Relaxed structures from a DFT study of an adlayer of CH on Si-terminated MnP-type RhSi(011) (axes b < a < c)

They can include metastable forms and reference structures, such as a clean host or a free molecule. Learned potentials proposed many of the starting structures, and made any amorphous part.

A slab (C16H16Rh48Si48), relaxed in rev-vdW-DF2 with the first 48 atoms held:
128
Lattice="13.2151 0 0 -5.5688 11.9845 0 0 0 22.5" pbc="T T F"
Si 12.645 1.027 6
Si 5.431 1.414 6
Si 7.949 4.023 6
Si 0.735 4.41 6
Si 3.253 7.019 6
Si 9.255 7.406 6
Si -1.443 10.016 6
Si 4.559 10.403 6
Rh 10.353 0.718 6.726
Rh 1.421 2.201 6.726
Rh 5.657 3.714 6.726
Rh 9.94 5.197 6.726
Rh 0.961 6.71 6.726
Rh 5.244 8.194 6.726
Rh -3.735 9.707 6.726
Rh 0.548 11.19 6.726
Rh 3.475 0.243 6.992
Rh 7.711 1.756 6.992
Rh -1.221 3.239 6.992
Rh 3.015 4.752 6.992
Rh 7.298 6.235 6.992
Rh -1.681 7.748 6.992
Rh 2.602 9.231 6.992
Rh 6.838 10.744 6.992
Si 3.701 2.543 7.718
Si 9.702 2.93 7.718
Si -0.995 5.539 7.718
Si 5.006 5.926 7.718
Si 7.524 8.535 7.718
Si 0.31 8.922 7.718
Si 2.828 11.531 7.718
Si -4.386 11.918 7.718
Si 0.161 2.173 8.795
Si 6.162 2.559 8.795
Si 8.68 5.169 8.795
Si 1.466 5.556 8.795
Si 3.984 8.165 8.795
Si -3.23 8.552 8.795
Si -0.712 11.161 8.795
Si 5.289 11.548 8.795
Rh 6.848 0.35 9.521
Rh 11.084 1.863 9.521
Rh 2.152 3.346 9.521
Rh 6.388 4.859 9.521
Rh -2.544 6.343 9.521
Rh 1.692 7.856 9.521
Rh 5.975 9.339 9.521
Rh -3.004 10.852 9.521
Rh 4.234 1.406 9.74
Rh 3.358 10.364 9.733
Rh 7.576 11.919 9.745
Rh 8.463 2.942 9.767
Rh -0.466 4.387 9.771
Rh 3.74 5.925 9.782
Rh 8.062 7.383 9.774
Rh -0.95 8.923 9.76
Si 9.085 0.747 10.444
Si 1.913 1.099 10.448
Si 8.207 9.735 10.436
Si 4.415 3.721 10.523
Si -0.267 6.715 10.536
Si 1.098 10.077 10.466
Si 10.485 4.061 10.578
Si 5.819 7.045 10.551
Si 11.544 0.625 11.513
Si 0.991 3.345 11.646
Si 6.974 3.742 11.582
Si 9.47 6.358 11.636
Si 2.165 6.698 11.633
Si 4.686 9.184 11.615
Si -2.565 9.727 11.618
Si 5.617 0.332 11.657
Rh 3.238 0.069 12.066
Rh 6.675 10.425 12.12
Rh 7.686 1.557 12.22
Rh -1.298 2.902 12.245
Rh 2.306 8.976 12.184
Rh 4.042 11.381 12.249
Rh -1.778 7.573 12.275
Rh 8.751 8.516 12.327
Rh 3.023 4.508 12.394
Rh 7.163 5.967 12.386
Rh 4.427 7.019 12.414
Rh -0.323 10.056 12.362
Rh 4.966 2.534 12.479
Rh 0.332 5.484 12.468
Rh 9.282 4.09 12.586
Rh 0.504 0.925 12.682
Si 2.492 1.784 13.395
C 6.175 4 13.368
C 10.287 5.884 13.443
C 5.493 8.766 13.362
C 0.859 11.815 13.371
C 9.05 2.339 13.62
Si -4.701 10.614 13.584
C -0.537 3.907 13.799
C -1.193 8.844 13.826
Si 10.248 0.996 13.879
C 12.043 1.512 13.856
C 3.49 3.154 13.891
Si 2.3 10.804 13.946
C -3.447 11.935 13.946
C 3.658 5.78 13.957
Si 7.038 8.07 14.045
H 6.916 3.591 14.068
Si 5.415 5.479 14.114
H 9.585 6.375 14.129
Si 0.478 8.161 14.067
H 4.843 9.198 14.128
H 5.826 0.285 14.175
Si -1.312 5.475 14.214
H 0.289 3.496 14.39
C 2.007 9.064 14.417
H 8.601 2.804 14.526
C 0.282 6.391 14.473
H -1.936 9.222 14.534
C 3.895 11.483 14.543
C 6.924 6.37 14.614
C 8.427 9.106 14.583
H 2.923 6.141 14.677
H -0.808 1.889 14.825
H 3.816 3.497 14.877
H 2.808 8.52 14.936
H -3.16 11.95 15.01
H 4.544 10.768 15.065
H 0.982 5.892 15.158
H 7.701 5.871 15.206
H -4.016 8.765 15.283

A slab (C17H17Rh48Si48), relaxed in rev-vdW-DF2 with the first 48 atoms held:
130
Lattice="13.2151 0 0 -5.5688 11.9845 0 0 0 22.5" pbc="T T F"
Si 12.645 1.027 6
Si 5.431 1.414 6
Si 7.949 4.023 6
Si 0.735 4.41 6
Si 3.253 7.019 6
Si 9.255 7.406 6
Si -1.443 10.016 6
Si 4.559 10.403 6
Rh 10.353 0.718 6.726
Rh 1.421 2.201 6.726
Rh 5.657 3.714 6.726
Rh 9.94 5.197 6.726
Rh 0.961 6.71 6.726
Rh 5.244 8.194 6.726
Rh -3.735 9.707 6.726
Rh 0.548 11.19 6.726
Rh 3.475 0.243 6.992
Rh 7.711 1.756 6.992
Rh -1.221 3.239 6.992
Rh 3.015 4.752 6.992
Rh 7.298 6.235 6.992
Rh -1.681 7.748 6.992
Rh 2.602 9.231 6.992
Rh 6.838 10.744 6.992
Si 3.701 2.543 7.718
Si 9.702 2.93 7.718
Si -0.995 5.539 7.718
Si 5.006 5.926 7.718
Si 7.524 8.535 7.718
Si 0.31 8.922 7.718
Si 2.828 11.531 7.718
Si -4.386 11.918 7.718
Si 0.161 2.173 8.795
Si 6.162 2.559 8.795
Si 8.68 5.169 8.795
Si 1.466 5.556 8.795
Si 3.984 8.165 8.795
Si -3.23 8.552 8.795
Si -0.712 11.161 8.795
Si 5.289 11.548 8.795
Rh 6.848 0.35 9.521
Rh 11.084 1.863 9.521
Rh 2.152 3.346 9.521
Rh 6.388 4.859 9.521
Rh -2.544 6.343 9.521
Rh 1.692 7.856 9.521
Rh 5.975 9.339 9.521
Rh -3.004 10.852 9.521
Rh 8.444 2.945 9.718
Rh -0.444 4.398 9.723
Rh 8.064 7.409 9.745
Rh 7.552 11.922 9.744
Rh 4.231 1.398 9.782
Rh 3.738 5.902 9.771
Rh -0.948 8.878 9.762
Rh 3.321 10.36 9.77
Si 9.082 0.73 10.427
Si 5.743 7.112 10.441
Si 8.253 9.764 10.444
Si 1.95 1.144 10.501
Si 4.368 3.706 10.532
Si 10.546 4.064 10.46
Si -0.213 6.673 10.454
Si 1.003 10.044 10.692
Si 5.548 0.414 11.616
Si 11.486 0.675 11.589
Si 6.877 3.825 11.567
Si 9.364 6.265 11.59
Si 2.235 6.693 11.588
Si 4.653 9.28 11.615
Si -2.119 9.579 11.787
Rh 7.084 6.083 12.102
Rh -1.833 7.275 12.066
Rh -2.341 11.871 12.14
Rh 7.614 1.681 12.153
Rh 6.697 10.41 12.171
Rh 11.701 2.907 12.252
Rh 9.093 4.04 12.299
Rh 8.902 8.565 12.283
Rh 4.035 11.462 12.305
Rh 0.468 0.852 12.365
Rh 2.96 4.361 12.377
Rh 4.478 7.088 12.408
Rh 2.319 9.053 12.402
Rh 0.331 5.442 12.458
Rh 5.089 2.689 12.575
Si 0.855 3.22 12.782
Rh -0.06 10.429 12.973
C 10.162 5.734 13.316
C 1.501 7.288 13.299
C 6.462 0.384 13.388
C 5.606 8.77 13.359
C -1.228 8.741 13.598
Si 5.632 4.947 13.716
C 7.471 11.414 13.747
C 8.243 2.776 13.752
C 3.53 2.961 13.85
C 3.942 5.562 13.78
Si -0.197 7.302 13.931
Si 7.113 7.846 13.922
Si 2.638 1.315 13.957
Si 9.815 1.916 14.042
Si -1.72 4.676 13.974
Si -4.208 10.477 14.042
Si 2.367 11.414 13.997
C 0.962 1.981 14.129
H 9.582 6.224 14.108
H 2.169 6.885 14.065
H 5.86 0.844 14.195
H 5 9.204 14.17
C 1.601 9.787 14.166
C 6.972 6.052 14.345
H -2.019 8.959 14.323
C -2.68 11.518 14.333
C 9.575 0.144 14.432
C 11.234 2.937 14.474
H 7.535 3.11 14.523
C 8.64 8.742 14.492
H 6.789 11.769 14.529
C -0.348 5.633 14.664
H 3.37 5.767 14.695
H 3.67 3.443 14.828
H 7.86 5.581 14.784
H -1.823 11.114 14.883
H 0.348 1.765 15.002
H 9.388 8.161 15.048
H 1.425 9.132 15.028
H 4.727 11.571 15.043
H 12.017 2.494 15.091
H 0.397 5.24 15.364

A slab (C17H17Rh48Si48), relaxed in rev-vdW-DF2 with the first 48 atoms held:
130
Lattice="13.2151 0 0 -5.5688 11.9845 0 0 0 22.5" pbc="T T F"
Si 12.645 1.027 6
Si 5.431 1.414 6
Si 7.949 4.023 6
Si 0.735 4.41 6
Si 3.253 7.019 6
Si 9.255 7.406 6
Si -1.443 10.016 6
Si 4.559 10.403 6
Rh 10.353 0.718 6.726
Rh 1.421 2.201 6.726
Rh 5.657 3.714 6.726
Rh 9.94 5.197 6.726
Rh 0.961 6.71 6.726
Rh 5.244 8.194 6.726
Rh -3.735 9.707 6.726
Rh 0.548 11.19 6.726
Rh 3.475 0.243 6.992
Rh 7.711 1.756 6.992
Rh -1.221 3.239 6.992
Rh 3.015 4.752 6.992
Rh 7.298 6.235 6.992
Rh -1.681 7.748 6.992
Rh 2.602 9.231 6.992
Rh 6.838 10.744 6.992
Si 3.701 2.543 7.718
Si 9.702 2.93 7.718
Si -0.995 5.539 7.718
Si 5.006 5.926 7.718
Si 7.524 8.535 7.718
Si 0.31 8.922 7.718
Si 2.828 11.531 7.718
Si -4.386 11.918 7.718
Si 0.161 2.173 8.795
Si 6.162 2.559 8.795
Si 8.68 5.169 8.795
Si 1.466 5.556 8.795
Si 3.984 8.165 8.795
Si -3.23 8.552 8.795
Si -0.712 11.161 8.795
Si 5.289 11.548 8.795
Rh 6.848 0.35 9.521
Rh 11.084 1.863 9.521
Rh 2.152 3.346 9.521
Rh 6.388 4.859 9.521
Rh -2.544 6.343 9.521
Rh 1.692 7.856 9.521
Rh 5.975 9.339 9.521
Rh -3.004 10.852 9.521
Rh -0.455 4.373 9.726
Rh 7.546 11.899 9.692
Rh 4.249 1.409 9.771
Rh 8.444 2.931 9.764
Rh 3.759 5.927 9.781
Rh 8.069 7.412 9.774
Rh -0.923 8.92 9.767
Rh 3.336 10.367 9.803
Si -0.27 6.71 10.413
Si 9.033 0.749 10.463
Si 1.961 1.085 10.459
Si 4.403 3.746 10.504
Si 10.504 4.072 10.501
Si 8.227 9.752 10.479
Si 5.744 7.105 10.559
Si 1.053 10.036 10.622
Si 11.48 0.652 11.545
Si 2.187 6.633 11.549
Si 5.613 0.315 11.56
Si 6.971 3.838 11.559
Si -2.428 9.638 11.6
Si 9.526 6.347 11.667
Si 4.702 9.265 11.685
Si 1.024 3.14 11.935
Rh -2.253 11.885 12.069
Rh 11.758 2.899 12.159
Rh 0.334 5.344 12.233
Rh 7.163 6.092 12.171
Rh -1.617 7.505 12.222
Rh 6.672 10.409 12.234
Rh 0.434 0.732 12.273
Rh 8.859 8.547 12.35
Rh 2.423 8.993 12.338
Rh 4.034 11.52 12.326
Rh 5.009 2.468 12.41
Rh 9.202 4.117 12.404
Rh 3.154 4.409 12.422
Rh 7.581 1.791 12.491
Rh 4.297 7.013 12.616
Rh -0.04 10.074 12.825
C 10.477 5.845 13.337
C 6.303 0.189 13.361
C 5.566 8.764 13.462
C 1.107 2.163 13.575
Si 9.793 2.051 13.684
Si 2.716 1.35 13.834
C -0.483 8.245 13.763
C 7.462 11.484 13.805
C 3.703 2.912 13.871
C 6.436 3.018 13.853
Si -1.451 4.662 13.936
Si 6.065 4.856 13.905
C 4.3 5.372 13.87
Si 0.828 6.934 13.933
C 2.632 7.533 13.854
Si 7.125 7.924 14.012
Si 2.351 11.515 13.986
H 5.6 0.536 14.127
C 1.671 9.828 14.067
Si -4.23 10.527 14.075
H 9.911 6.316 14.154
H 4.967 9.238 14.256
C -2.686 11.552 14.259
C 9.494 0.352 14.425
H 0.537 2.53 14.43
C 11.256 2.946 14.377
C 7.2 6.152 14.443
C 0.174 5.324 14.503
C 8.658 8.809 14.559
H 6.783 11.847 14.586
H -1.05 8.543 14.668
H 6.291 2.459 14.794
H 3.736 5.456 14.81
H 3.072 7.906 14.791
H -1.835 11.14 14.816
H 3.984 3.321 14.853
H 8.164 5.826 14.857
H 11.93 2.346 15.007
H 0.869 4.621 14.979
H 1.529 9.274 15.003
H -3.796 8.232 15.103
H 4.65 11.901 15.129

A slab (C17H17Rh48Si48), relaxed in rev-vdW-DF2 with the first 48 atoms held:
130
Lattice="13.2151 0 0 -5.5688 11.9845 0 0 0 22.5" pbc="T T F"
Si 12.645 1.027 6
Si 5.431 1.414 6
Si 7.949 4.023 6
Si 0.735 4.41 6
Si 3.253 7.019 6
Si 9.255 7.406 6
Si -1.443 10.016 6
Si 4.559 10.403 6
Rh 10.353 0.718 6.726
Rh 1.421 2.201 6.726
Rh 5.657 3.714 6.726
Rh 9.94 5.197 6.726
Rh 0.961 6.71 6.726
Rh 5.244 8.194 6.726
Rh -3.735 9.707 6.726
Rh 0.548 11.19 6.726
Rh 3.475 0.243 6.992
Rh 7.711 1.756 6.992
Rh -1.221 3.239 6.992
Rh 3.015 4.752 6.992
Rh 7.298 6.235 6.992
Rh -1.681 7.748 6.992
Rh 2.602 9.231 6.992
Rh 6.838 10.744 6.992
Si 3.701 2.543 7.718
Si 9.702 2.93 7.718
Si -0.995 5.539 7.718
Si 5.006 5.926 7.718
Si 7.524 8.535 7.718
Si 0.31 8.922 7.718
Si 2.828 11.531 7.718
Si -4.386 11.918 7.718
Si 0.161 2.173 8.795
Si 6.162 2.559 8.795
Si 8.68 5.169 8.795
Si 1.466 5.556 8.795
Si 3.984 8.165 8.795
Si -3.23 8.552 8.795
Si -0.712 11.161 8.795
Si 5.289 11.548 8.795
Rh 6.848 0.35 9.521
Rh 11.084 1.863 9.521
Rh 2.152 3.346 9.521
Rh 6.388 4.859 9.521
Rh -2.544 6.343 9.521
Rh 1.692 7.856 9.521
Rh 5.975 9.339 9.521
Rh -3.004 10.852 9.521
Rh 8.444 2.945 9.723
Rh 8.072 7.409 9.747
Rh 7.54 11.907 9.699
Rh 4.241 1.411 9.779
Rh -0.429 4.398 9.779
Rh 3.746 5.92 9.766
Rh -0.947 8.892 9.776
Rh 3.322 10.369 9.787
Si 9.076 0.738 10.444
Si 1.965 1.07 10.424
Si 5.761 7.118 10.444
Si 10.525 4.069 10.466
Si -0.223 6.705 10.454
Si 8.236 9.762 10.459
Si 4.409 3.722 10.559
Si 1.008 10.052 10.712
Si 5.567 0.435 11.637
Si 11.454 0.69 11.593
Si 6.886 3.826 11.57
Si 9.367 6.25 11.601
Si 2.219 6.734 11.585
Si 4.651 9.293 11.641
Si 0.983 3.31 11.749
Si -2.131 9.58 11.81
Rh 11.797 2.951 12.142
Rh 7.095 6.093 12.104
Rh -1.849 7.282 12.08
Rh -2.326 11.899 12.104
Rh 7.617 1.685 12.185
Rh 6.678 10.43 12.194
Rh 0.448 0.819 12.273
Rh 9.093 4.023 12.31
Rh 8.893 8.573 12.297
Rh 4.026 11.491 12.341
Rh 3.078 4.537 12.385
Rh 0.32 5.472 12.418
Rh 4.451 7.078 12.393
Rh 2.307 9.049 12.439
Rh 5.099 2.736 12.64
Rh -0.071 10.416 12.98
C 10.183 5.707 13.321
C 1.439 7.278 13.302
C 6.474 0.36 13.403
C 1.128 2.352 13.425
C 5.581 8.76 13.365
C -1.264 8.752 13.631
Si 5.675 4.967 13.745
Si 2.71 1.452 13.775
C 8.293 2.757 13.792
C 7.389 11.532 13.76
C 3.577 3.081 13.937
Si -1.696 4.595 13.92
C 4.016 5.662 13.873
Si 7.115 7.882 13.924
Si -0.25 7.293 13.964
Si -4.298 10.595 14.047
Si 2.347 11.356 14.024
Si 9.812 1.817 14.095
H 9.634 6.193 14.138
H 2.107 6.853 14.056
H 5.868 0.821 14.206
H 4.975 9.183 14.181
C 1.553 9.751 14.202
C 11.313 2.808 14.338
H 0.663 2.868 14.267
C 7.018 6.083 14.348
H -2.061 8.99 14.344
C -2.788 11.669 14.307
C 9.536 0.07 14.526
C 8.618 8.838 14.485
H 6.691 11.891 14.524
H 7.589 3.093 14.566
C -0.356 5.588 14.633
H 7.919 5.628 14.777
H 3.459 5.875 14.796
H 12.132 2.317 14.878
H 3.631 3.564 14.921
H -1.948 11.289 14.902
H -3.836 8.287 15.056
H 1.363 9.088 15.053
H 4.68 11.472 15.123
H 0.426 5.215 15.307

A slab (C17H17Rh48Si48), relaxed in rev-vdW-DF2 with the first 48 atoms held:
130
Lattice="13.2151 0 0 -5.5688 11.9845 0 0 0 22.5" pbc="T T F"
Si 12.645 1.027 6
Si 5.431 1.414 6
Si 7.949 4.023 6
Si 0.735 4.41 6
Si 3.253 7.019 6
Si 9.255 7.406 6
Si -1.443 10.016 6
Si 4.559 10.403 6
Rh 10.353 0.718 6.726
Rh 1.421 2.201 6.726
Rh 5.657 3.714 6.726
Rh 9.94 5.197 6.726
Rh 0.961 6.71 6.726
Rh 5.244 8.194 6.726
Rh -3.735 9.707 6.726
Rh 0.548 11.19 6.726
Rh 3.475 0.243 6.992
Rh 7.711 1.756 6.992
Rh -1.221 3.239 6.992
Rh 3.015 4.752 6.992
Rh 7.298 6.235 6.992
Rh -1.681 7.748 6.992
Rh 2.602 9.231 6.992
Rh 6.838 10.744 6.992
Si 3.701 2.543 7.718
Si 9.702 2.93 7.718
Si -0.995 5.539 7.718
Si 5.006 5.926 7.718
Si 7.524 8.535 7.718
Si 0.31 8.922 7.718
Si 2.828 11.531 7.718
Si -4.386 11.918 7.718
Si 0.161 2.173 8.795
Si 6.162 2.559 8.795
Si 8.68 5.169 8.795
Si 1.466 5.556 8.795
Si 3.984 8.165 8.795
Si -3.23 8.552 8.795
Si -0.712 11.161 8.795
Si 5.289 11.548 8.795
Rh 6.848 0.35 9.521
Rh 11.084 1.863 9.521
Rh 2.152 3.346 9.521
Rh 6.388 4.859 9.521
Rh -2.544 6.343 9.521
Rh 1.692 7.856 9.521
Rh 5.975 9.339 9.521
Rh -3.004 10.852 9.521
Rh 8.445 2.942 9.712
Rh -0.431 4.41 9.72
Rh 8.058 7.406 9.749
Rh 7.55 11.917 9.748
Rh 4.251 1.385 9.825
Rh 3.738 5.895 9.771
Rh -0.956 8.896 9.751
Rh 3.337 10.372 9.774
Si 9.089 0.73 10.437
Si 10.562 4.071 10.423
Si 1.948 1.148 10.525
Si 4.39 3.689 10.527
Si -0.262 6.689 10.508
Si 5.747 7.104 10.47
Si 8.23 9.753 10.47
Si 1.073 10.044 10.582
Si 6.89 3.845 11.549
Si 11.445 0.654 11.598
Si 9.413 6.282 11.597
Si 2.196 6.654 11.585
Si 4.633 9.285 11.642
Si -2.535 9.579 11.572
Si 5.496 0.118 11.723
Rh 7.667 1.73 12.132
Rh 7.102 6.083 12.13
Rh -2.386 11.824 12.122
Rh 11.76 2.913 12.16
Rh -1.832 7.354 12.245
Rh 6.651 10.401 12.198
Rh 9.124 4.047 12.266
Rh 8.765 8.502 12.343
Rh 0.426 0.81 12.372
Rh 2.985 4.324 12.365
Rh 4.433 7.062 12.403
Rh 2.294 8.971 12.38
Rh 3.968 11.477 12.368
Rh 0.342 5.436 12.477
Rh -0.306 9.769 12.52
Rh 5.136 2.66 12.579
Si 0.883 3.192 12.744
C 6.333 0.706 13.32
C 10.229 5.701 13.32
C 1.514 7.238 13.376
C 5.54 8.74 13.401
C 8.269 2.832 13.745
Si 5.66 4.857 13.697
C 3.543 2.873 13.817
C 3.985 5.496 13.768
C 7.463 11.378 13.771
C -1.251 8.495 13.911
Si 2.088 11.476 13.858
Si 2.616 1.244 13.959
Si -1.721 4.525 13.954
Si 7.021 7.793 14.005
C 1.28 9.853 13.952
Si 9.698 1.784 14.085
C 0.961 1.96 14.106
H 9.634 6.17 14.115
H 2.266 6.842 14.067
Si -4.245 10.383 14.059
H 5.772 1.078 14.203
Si -0.134 7.127 14.157
H 4.926 9.194 14.195
C 11.205 2.748 14.342
C -2.711 11.439 14.298
C 6.955 5.985 14.367
C 9.275 0.068 14.53
H 7.538 3.184 14.485
C 8.546 8.676 14.579
H -2.015 8.859 14.6
H 6.792 11.738 14.564
C -0.291 5.384 14.685
H 3.434 5.703 14.696
H 3.653 3.362 14.797
H 7.863 5.559 14.812
H -1.815 11.023 14.766
H 11.981 2.279 14.947
H 1.155 9.29 14.887
H 0.36 1.794 15
H 9.277 8.077 15.139
H 4.348 11.432 15.167
H 0.439 4.895 15.339

A slab (C18H18Rh48Si48), relaxed in rev-vdW-DF2 with the first 48 atoms held:
132
Lattice="13.2151 0 0 -5.5688 11.9845 0 0 0 22.5" pbc="T T F"
Si 12.645 1.027 6
Si 5.431 1.414 6
Si 7.949 4.023 6
Si 0.735 4.41 6
Si 3.253 7.019 6
Si 9.255 7.406 6
Si -1.443 10.016 6
Si 4.559 10.403 6
Rh 10.353 0.718 6.726
Rh 1.421 2.201 6.726
Rh 5.657 3.714 6.726
Rh 9.94 5.197 6.726
Rh 0.961 6.71 6.726
Rh 5.244 8.194 6.726
Rh -3.735 9.707 6.726
Rh 0.548 11.19 6.726
Rh 3.475 0.243 6.992
Rh 7.711 1.756 6.992
Rh -1.221 3.239 6.992
Rh 3.015 4.752 6.992
Rh 7.298 6.235 6.992
Rh -1.681 7.748 6.992
Rh 2.602 9.231 6.992
Rh 6.838 10.744 6.992
Si 3.701 2.543 7.718
Si 9.702 2.93 7.718
Si -0.995 5.539 7.718
Si 5.006 5.926 7.718
Si 7.524 8.535 7.718
Si 0.31 8.922 7.718
Si 2.828 11.531 7.718
Si -4.386 11.918 7.718
Si 0.161 2.173 8.795
Si 6.162 2.559 8.795
Si 8.68 5.169 8.795
Si 1.466 5.556 8.795
Si 3.984 8.165 8.795
Si -3.23 8.552 8.795
Si -0.712 11.161 8.795
Si 5.289 11.548 8.795
Rh 6.848 0.35 9.521
Rh 11.084 1.863 9.521
Rh 2.152 3.346 9.521
Rh 6.388 4.859 9.521
Rh -2.544 6.343 9.521
Rh 1.692 7.856 9.521
Rh 5.975 9.339 9.521
Rh -3.004 10.852 9.521
Rh -0.457 4.373 9.683
Rh 7.557 11.9 9.723
Rh 4.242 1.39 9.758
Rh 8.448 2.949 9.826
Rh 3.755 5.921 9.774
Rh 8.058 7.401 9.77
Rh -0.917 8.919 9.78
Rh 3.337 10.365 9.785
Si -0.268 6.686 10.42
Si 9.019 0.746 10.507
Si 1.953 1.136 10.507
Si 4.366 3.731 10.454
Si 10.581 4.056 10.534
Si 8.251 9.734 10.479
Si 5.741 7.095 10.556
Si 1.063 10.033 10.606
Si 11.516 0.627 11.547
Si 6.875 3.84 11.539
Si 2.165 6.604 11.525
Si 5.624 0.284 11.573
Si -2.467 9.587 11.585
Si 9.504 6.289 11.671
Si 4.714 9.219 11.655
Rh -2.231 11.826 12.048
Rh 7.11 6.055 12.195
Rh -1.635 7.454 12.209
Rh 6.702 10.366 12.218
Rh 0.488 0.693 12.333
Rh 11.741 2.822 12.29
Rh 0.335 5.287 12.257
Rh 2.428 8.973 12.315
Rh 4.075 11.442 12.299
Rh 4.903 2.423 12.351
Rh 9.155 4.07 12.371
Rh 3.024 4.318 12.367
Rh 8.838 8.482 12.358
Si 0.961 3.062 12.541
Rh 4.279 6.989 12.605
Rh 7.491 1.919 12.676
Rh -0.014 10.064 12.811
C 6.343 0.178 13.385
C 10.415 5.769 13.37
C 5.563 8.745 13.443
C -0.471 8.232 13.726
C 3.57 2.842 13.789
C 4.118 5.342 13.841
C 2.647 7.531 13.846
C 7.566 11.336 13.792
Si 2.735 1.164 13.886
C 6.145 3.004 13.881
Si 5.882 4.863 13.892
Si 0.845 6.936 13.907
C 1.078 1.886 13.972
C 8.664 2.929 14.015
Si -1.44 4.689 13.982
Si 7.091 7.864 14.02
C 1.699 9.826 14.036
Si 2.43 11.499 13.951
Si 10.133 1.887 14.073
Si -4.136 10.346 14.054
H 5.626 0.46 14.165
H 9.839 6.247 14.175
H 4.954 9.223 14.228
C -2.572 11.36 14.232
C 9.681 0.127 14.428
C 0.191 5.353 14.522
C 7.077 6.092 14.459
C 11.498 2.968 14.554
H -1.041 8.526 14.63
C 8.642 8.676 14.608
H 6.922 11.69 14.609
H 5.951 2.461 14.822
H 3.789 3.272 14.778
H 3.515 5.41 14.757
H 3.077 7.919 14.783
H -1.705 10.941 14.757
H 0.512 1.787 14.895
H 8.272 3.437 14.904
H 8.022 5.727 14.883
H 0.855 4.641 15.03
H 1.547 9.287 14.98
H 4.768 11.46 15.022
H -0.896 2.583 15.158
H 9.361 8.052 15.154

A slab (C18H18Rh48Si48), relaxed in rev-vdW-DF2 with the first 48 atoms held:
132
Lattice="13.2151 0 0 -5.5688 11.9845 0 0 0 22.5" pbc="T T F"
Si 12.645 1.027 6
Si 5.431 1.414 6
Si 7.949 4.023 6
Si 0.735 4.41 6
Si 3.253 7.019 6
Si 9.255 7.406 6
Si -1.443 10.016 6
Si 4.559 10.403 6
Rh 10.353 0.718 6.726
Rh 1.421 2.201 6.726
Rh 5.657 3.714 6.726
Rh 9.94 5.197 6.726
Rh 0.961 6.71 6.726
Rh 5.244 8.194 6.726
Rh -3.735 9.707 6.726
Rh 0.548 11.19 6.726
Rh 3.475 0.243 6.992
Rh 7.711 1.756 6.992
Rh -1.221 3.239 6.992
Rh 3.015 4.752 6.992
Rh 7.298 6.235 6.992
Rh -1.681 7.748 6.992
Rh 2.602 9.231 6.992
Rh 6.838 10.744 6.992
Si 3.701 2.543 7.718
Si 9.702 2.93 7.718
Si -0.995 5.539 7.718
Si 5.006 5.926 7.718
Si 7.524 8.535 7.718
Si 0.31 8.922 7.718
Si 2.828 11.531 7.718
Si -4.386 11.918 7.718
Si 0.161 2.173 8.795
Si 6.162 2.559 8.795
Si 8.68 5.169 8.795
Si 1.466 5.556 8.795
Si 3.984 8.165 8.795
Si -3.23 8.552 8.795
Si -0.712 11.161 8.795
Si 5.289 11.548 8.795
Rh 6.848 0.35 9.521
Rh 11.084 1.863 9.521
Rh 2.152 3.346 9.521
Rh 6.388 4.859 9.521
Rh -2.544 6.343 9.521
Rh 1.692 7.856 9.521
Rh 5.975 9.339 9.521
Rh -3.004 10.852 9.521
Rh 4.237 1.391 9.743
Rh -0.457 4.376 9.688
Rh 3.34 10.371 9.749
Rh 7.545 11.904 9.723
Rh 8.447 2.928 9.806
Rh 3.755 5.917 9.769
Rh 8.06 7.396 9.765
Rh -0.925 8.912 9.759
Si -0.283 6.695 10.439
Si 1.934 1.143 10.501
Si 4.359 3.727 10.452
Si 10.577 4.039 10.536
Si 8.248 9.74 10.458
Si 9.053 0.724 10.571
Si 5.746 7.087 10.552
Si 1.072 10.053 10.56
Si 6.868 3.764 11.521
Si 2.173 6.581 11.523
Si 5.656 0.287 11.617
Si 11.42 0.614 11.589
Si -2.447 9.618 11.568
Si 9.519 6.256 11.665
Si 4.737 9.221 11.668
Rh -2.258 11.874 12.024
Rh 0.33 5.281 12.247
Rh 7.12 5.993 12.159
Rh 2.433 8.908 12.215
Rh 6.724 10.343 12.215
Rh 0.447 0.692 12.32
Rh 4.884 2.409 12.336
Rh 11.749 2.834 12.301
Rh -1.612 7.49 12.254
Rh 8.88 8.474 12.313
Rh 9.124 4.016 12.362
Rh 3.021 4.317 12.371
Rh 4.01 11.41 12.444
Si 0.955 3.06 12.538
Rh 4.324 6.963 12.601
Rh -0.192 10.013 12.558
Rh 7.456 1.829 12.708
C 10.399 5.768 13.346
C 5.704 8.682 13.397
C 0.725 11.917 13.485
C -0.355 8.308 13.712
C 3.566 2.831 13.784
C 4.142 5.328 13.841
C 2.646 7.512 13.804
C 2.992 9.976 13.799
C 7.569 11.312 13.786
Si 2.707 1.165 13.882
C 6.123 2.946 13.886
Si 5.899 4.815 13.882
Si 0.865 6.961 13.866
C 1.051 1.879 13.965
C 8.629 2.921 14.027
Si -1.424 4.741 13.97
Si 7.194 7.777 13.986
Si -4.126 10.334 14.031
Si 10.172 1.999 14.077
H 5.534 0.337 14.162
H 9.81 6.229 14.15
H 5.189 9.156 14.237
C -2.578 11.363 14.203
Si 2.397 11.612 14.202
C 7.129 6.016 14.438
C 9.723 0.267 14.476
C 0.203 5.399 14.511
H 3.702 9.566 14.514
C 11.518 3.06 14.601
C 8.72 8.639 14.563
H -0.859 8.7 14.619
H 6.921 11.66 14.602
H -1.696 10.944 14.7
H 5.911 2.413 14.829
H 3.788 3.255 14.775
H 3.541 5.394 14.757
H 3.022 7.892 14.765
H 0.467 1.79 14.877
H 8.227 3.423 14.913
H 8.063 5.62 14.856
H 0.858 4.688 15.031
H -3.741 8.05 15.102
H 4.785 11.609 15.108
H -0.878 2.679 15.208
